Relaxed structures: I41/amd TiO2(112) on I-42m Cu2ZnGeS4(001)

1 cell of TiO2(112) on 1 of Cu2ZnGeS4(001), with [1-10] along [100]; the film is strained by −1.7% and −3.6% in the plane and +3.0% along its normal. The learned potential PET-MAD placed the film on the substrate, for up to three pairs of terminations. DFT then relaxed up to 6 Å on each side of the interface, with the rest of the substrate held and the rest of the film rigid, and the same atoms of each slab alone.

The interface (10 Cu, 5 Ge, 32 O, 20 S, 16 Ti and 5 Zn atoms), relaxed in r2SCAN+rVV10:
88
Lattice="5.2623 0 0 0 5.2623 0 0 0 60.48" pbc="T T F"
Cu 2.623 0.004 7.93
S 1.218 1.538 8.188
S 4.032 3.737 8.187
Zn 5.259 0.003 9.52
Ge 2.628 2.635 9.565
S 3.899 1.348 10.918
S 1.359 3.926 10.918
Cu 2.632 0.003 12.221
Cu 0.004 2.632 12.195
S 1.276 1.276 13.514
S 3.986 3.986 13.514
Ge 0 0 14.86
Zn 2.631 2.631 14.86
S 3.986 1.276 16.206
S 1.276 3.986 16.206
Cu 2.631 0 17.505
Cu 0 2.631 17.505
S 1.355 1.355 18.805
S 3.907 3.907 18.805
Zn 0 0 20.15
Ge 2.631 2.631 20.15
S 3.907 1.355 21.496
S 1.355 3.907 21.496
Cu 2.631 0 22.795
Cu 0 2.631 22.795
S 1.276 1.276 24.095
S 3.986 3.986 24.095
Ge 0 0 25.44
Zn 2.631 2.631 25.44
S 3.986 1.276 26.786
S 1.276 3.986 26.786
Cu 5.253 2.64 28.087
Cu 2.645 5.246 28.091
S 1.353 1.347 29.364
S 3.924 3.915 29.402
Ge 2.617 2.618 30.715
Zn 0.036 0.025 30.785
S 3.953 1.475 32.085
S 1.348 3.842 32.066
Cu 3.122 4.855 32.857
O 0.705 1.239 33.955
O 4.439 3.974 34.008
Ti 4.671 2.333 34.824
Ti 0.574 4.984 34.898
O 0.586 3.153 35.895
O 4.717 0.574 35.983
O 3.168 2.451 36.09
O 2.111 5.083 36.093
Ti 3.313 0.864 37.219
Ti 1.948 3.487 37.193
O 1.987 1.786 38.201
O 3.263 4.416 38.207
O 4.603 1.2 38.611
O 0.644 3.827 38.584
Ti 0.729 2.146 39.599
Ti 4.534 4.777 39.598
O 0.605 0.475 40.625
O 4.646 3.1 40.614
O 2.028 2.453 40.977
O 3.247 5.088 40.986
Ti 1.903 0.78 42.002
Ti 3.36 3.411 42.002
O 3.236 1.74 43.028
O 2.015 4.365 43.017
O 0.616 1.091 43.389
O 4.659 3.718 43.381
Ti 4.534 2.045 44.405
Ti 0.729 4.676 44.406
O 4.646 0.368 45.421
O 0.605 3.005 45.432
O 3.247 2.356 45.793
O 2.028 4.983 45.784
Ti 3.36 0.679 46.809
Ti 1.903 3.309 46.808
O 1.992 1.643 47.815
O 3.271 4.275 47.819
O 4.638 1.047 48.179
O 0.631 3.679 48.182
Ti 0.659 1.981 49.194
Ti 4.604 4.612 49.192
O 0.593 0.371 50.275
O 4.672 3.001 50.274
O 1.991 2.392 50.485
O 3.276 5.022 50.486
Ti 2.105 0.565 51.542
Ti 3.16 3.196 51.543
O 3.222 1.701 52.544
O 2.049 4.336 52.548

The strained slab of I41/amd TiO2(112) alone (32 O and 16 Ti atoms), relaxed in r2SCAN+rVV10:
48
Lattice="5.2623 0 0 0 5.2623 0 0 0 32" pbc="T T F"
O 0.588 1.165 6.659
O 4.7 3.795 6.658
Ti 4.735 2.298 7.652
Ti 0.55 4.93 7.652
O 4.661 0.461 8.737
O 0.621 3.093 8.74
O 3.211 2.461 8.9
O 2.074 5.091 8.899
Ti 3.313 0.87 10.002
Ti 1.971 3.5 10.002
O 2.01 1.795 11.011
O 3.273 4.427 11.013
O 4.627 1.206 11.383
O 0.661 3.839 11.388
Ti 0.739 2.161 12.392
Ti 4.544 4.791 12.391
O 0.615 0.489 13.417
O 4.656 3.115 13.406
O 2.038 2.467 13.77
O 3.257 5.103 13.779
Ti 1.913 0.794 14.794
Ti 3.37 3.426 14.795
O 3.246 1.754 15.821
O 2.025 4.38 15.81
O 0.626 1.105 16.182
O 4.669 3.732 16.173
Ti 4.544 2.059 17.197
Ti 0.739 4.691 17.198
O 4.656 0.382 18.213
O 0.615 3.019 18.224
O 3.257 2.37 18.585
O 2.038 4.997 18.576
Ti 3.37 0.693 19.602
Ti 1.913 3.324 19.601
O 2.003 1.657 20.608
O 3.281 4.29 20.612
O 4.648 1.062 20.971
O 0.641 3.694 20.974
Ti 0.669 1.996 21.987
Ti 4.614 4.626 21.985
O 0.603 0.385 23.068
O 4.682 3.016 23.067
O 2.001 2.407 23.278
O 3.287 5.037 23.279
Ti 2.115 0.579 24.335
Ti 3.17 3.21 24.336
O 3.232 1.716 25.337
O 2.059 4.351 25.34
